Relaxed structures from a DFT study of the aqueous cleavage of the Si-O bond of SiF2-O in the ring SiF2O(SiH2O)3 (a cluster model of SiO2) by HF; 3 further explicit waters

They can include metastable forms and fragments. Learned potentials proposed many of the starting structures.

The reactants' complex (3 F, 13 H, 7 O and 4 Si atoms, singlet), relaxed in B3LYP-D4 in a continuum of water:
27
pbc="F F F"
F -2.574 -3.574 -0.207
Si -1.695 -2.244 -0.304
F -2.59 -1.267 -1.192
O -1.53 -1.665 1.173
Si -0.656 -0.901 2.344
O 0.938 -1.15 2.104
Si 2.276 -1.006 1.172
O 2.097 -1.847 -0.221
Si 1.211 -2.295 -1.515
O -0.341 -2.618 -1.059
F -0.096 0.264 -0.475
O -2.21 2.031 -0.058
O 1.279 2.034 -1.254
O -0.423 4.003 -0.758
H -1.024 -1.53 3.625
H -0.978 0.536 2.321
H 3.395 -1.618 1.913
H 2.538 0.415 0.874
H 1.765 -3.562 -2.025
H 1.211 -1.242 -2.544
H -1.56 1.306 -0.159
H -1.161 3.398 -0.496
H -2.44 2.025 0.884
H 0.542 1.04 -0.823
H 2.055 2.125 -0.676
H 0.72 2.857 -1.109
H -0.746 4.485 -1.535

The products' complex (3 F, 13 H, 7 O and 4 Si atoms, singlet), relaxed in B3LYP-D4 in a continuum of water:
27
pbc="F F F"
F -0.733 3.837 -1.186
Si -0.441 2.395 -0.477
F -0.245 1.714 -2.041
O 1.125 2.011 -0.104
Si 2.077 1.86 1.218
O 1.611 0.523 2.056
Si 0.932 -0.955 1.846
O 1.248 -1.515 0.342
Si 1.732 -1.415 -1.216
O 0.508 -0.836 -2.169
F -0.736 3.091 1.046
O -1.686 1.29 -0.22
O -1.996 -0.987 -1.328
O -2.35 -2.769 0.47
H 1.98 3.019 2.124
H 3.458 1.668 0.734
H 1.524 -1.877 2.832
H -0.532 -0.847 2.008
H 2.007 -2.781 -1.694
H 2.9 -0.516 -1.312
H -2.215 -2.395 1.358
H 0.369 0.14 -2.221
H -2.115 1.359 0.646
H -1.93 -0.067 -0.872
H -1.084 -1.13 -1.719
H -2.148 -1.699 -0.599
H -3.257 -3.117 0.478

An intermediate (3 F, 13 H, 7 O and 4 Si atoms, singlet), relaxed in B3LYP-D4 in a continuum of water:
27
pbc="F F F"
F -3.197 -0.443 0.71
Si -1.629 -0.219 0.302
F -1.21 -0.283 1.928
O -0.986 1.32 0.164
Si -0.787 2.295 -1.156
O 0.113 1.545 -2.303
Si 0.211 0.267 -3.324
O 0.445 -1.127 -2.493
Si -0.228 -2.225 -1.478
O -0.634 -1.521 -0.039
F -2.133 -0.163 -1.349
O 1.17 -2.085 1.984
O 1.967 0.014 3.095
O 0.68 2.002 2.272
H -2.093 2.694 -1.714
H -0.018 3.462 -0.685
H 1.402 0.474 -4.167
H -1.023 0.171 -4.132
H 0.808 -3.226 -1.162
H -1.409 -2.845 -2.11
H 0.053 1.74 1.555
H 1.892 -2.541 1.523
H 0.494 -1.882 1.292
H 1.63 -0.865 2.617
H 1.792 -0.075 4.048
H 1.425 0.847 2.74
H 1.265 2.669 1.879

An intermediate (3 F, 13 H, 7 O and 4 Si atoms, singlet), relaxed in B3LYP-D4 in a continuum of water:
27
pbc="F F F"
F -0.795 -2.013 2.023
Si -0.76 -0.78 0.879
F -1.814 -1.633 -0.107
O -1.018 0.653 -0.125
Si -0.55 2.207 0.159
O 1.083 2.371 0.162
Si 2.493 1.85 0.812
O 2.788 0.294 0.399
Si 2.224 -1.25 0.463
O 0.646 -1.335 0.05
F 0.124 0.18 1.971
O -2.391 -0.13 1.872
O -1.463 0.126 -2.556
O 0.238 -1.692 -2.611
H -1.098 2.703 1.437
H -1.056 3 -0.979
H 3.571 2.67 0.225
H 2.455 1.988 2.283
H 2.983 -2.023 -0.54
H 2.45 -1.779 1.825
H 0.412 -1.687 -1.632
H -2.774 -0.803 2.46
H -3.115 0.176 1.3
H -1.366 0.359 -1.543
H -2.37 -0.195 -2.71
H -0.791 -0.682 -2.7
H -0.107 -2.576 -2.815

An intermediate (3 F, 13 H, 7 O and 4 Si atoms, singlet), relaxed in B3LYP-D4 in a continuum of water:
27
pbc="F F F"
F 2.293 -1.126 -1.594
Si 0.959 -1.284 -0.592
F -0.092 -1.391 -1.904
O 0.801 0.646 -0.758
Si 0.288 1.48 -2.123
O -1.334 1.376 -2.267
Si -2.68 0.519 -1.878
O -2.548 -0.099 -0.371
Si -1.888 -1.28 0.571
O -0.27 -1.219 0.578
F 1.183 -2.933 -0.464
O 2.156 -0.966 0.807
O 1.258 -0.078 3.107
O 0.3 1.87 1.41
H 0.964 0.907 -3.294
H 0.639 2.892 -1.889
H -2.875 -0.563 -2.864
H -3.811 1.466 -1.882
H -2.364 -1.04 1.948
H -2.371 -2.587 0.065
H 0.814 2.688 1.5
H 1.82 -0.649 1.702
H 2.985 -0.507 0.593
H 0.63 1.139 0.139
H 1.929 0.116 3.783
H 0.609 -0.659 3.539
H 0.607 1.282 2.138
